Crystal record: Sc6SnGeTe4 (C2/m)

This crystal was built from Sc3GeS2 (P-3m1; itself a constructed crystal) by replacing 50% of the Ge by Sn in an ordered pattern, then replacing S by Te.

Method
Structure relaxed by r2SCAN in our DFT code. Also run on that structure: the hybrid HSE06 (our DFT code). Relaxed separately: PBEsol (our DFT code).

Computing times, on virtual CPUs of a shared Intel Xeon server
Method | k-points | One run
r2SCAN (our DFT code) | 9×6×9 | 3.7 min on 12 CPUs
r2SCAN (VASP) | 9×6×9 | not given
PBEsol (our DFT code) | 9×6×9 | 2.5 min on 6 CPUs
r2SCAN+rVV10 (our DFT code) | 9×6×9 | 9.3 min on 2 CPUs
HSE06 (our DFT code) | 9×6×9 | 5.9 min on 16 CPUs
HSEsol (our DFT code) | 9×6×9 | 8.5 min on 16 CPUs
One run is the wall time to compute the 12-atom cell from scratch, at fixed geometry with those k-points, plus any analysis of its bands, orbitals and charges, which differs between methods.

HSE06 tends to make a metal's bands too wide and its moments too large, so a GGA is often nearer to measurement. The density of states is a broadened average over interpolated bands, and can be 20% or more from the value at the Fermi level itself.

Structure
The crystal is monoclinic (C2/m). Its primitive cell in extended XYZ format, in Å:
12
Lattice="-2.0547 3.5588 0 -6.1979 -3.5784 0.0105 4.1158 0.0037 10.1738" pbc="T T T"
Te -0.007 2.369 8.392
Te -2.076 -1.199 8.506
Te -4.132 -2.386 1.684
Te -2.059 1.184 1.787
Sc -0.068 -0.039 0.009
Sc 0.058 0.033 10.17
Sc -6.093 -1.145 3.59
Sc -2.161 -1.248 3.649
Sc -4.047 -2.337 6.541
Sc -2.17 1.12 6.6
Sn -0.005 -0.003 5.09
Ge -4.132 -0.013 5.095

Stability
At 0 K, the machine-learned potential SevenNet-l3i5 finds no imaginary vibration in a supercell of 24 atoms.

Properties
Property | Method and value
Formation energy (eV/atom) | r2SCAN gives −1.183, PBEsol gives −1.062
Volume per atom (Å³) | r2SCAN gives 24.95, PBEsol gives 23.87
Density of states within 0.4 eV of E_F (states/eV per atom) | r2SCAN gives 0.46, HSE06 gives 0.36, PBEsol gives 0.47

It has no band gap in r2SCAN, and the states at the Fermi level are mainly Sc d. It has none in HSE06 or HSEsol either.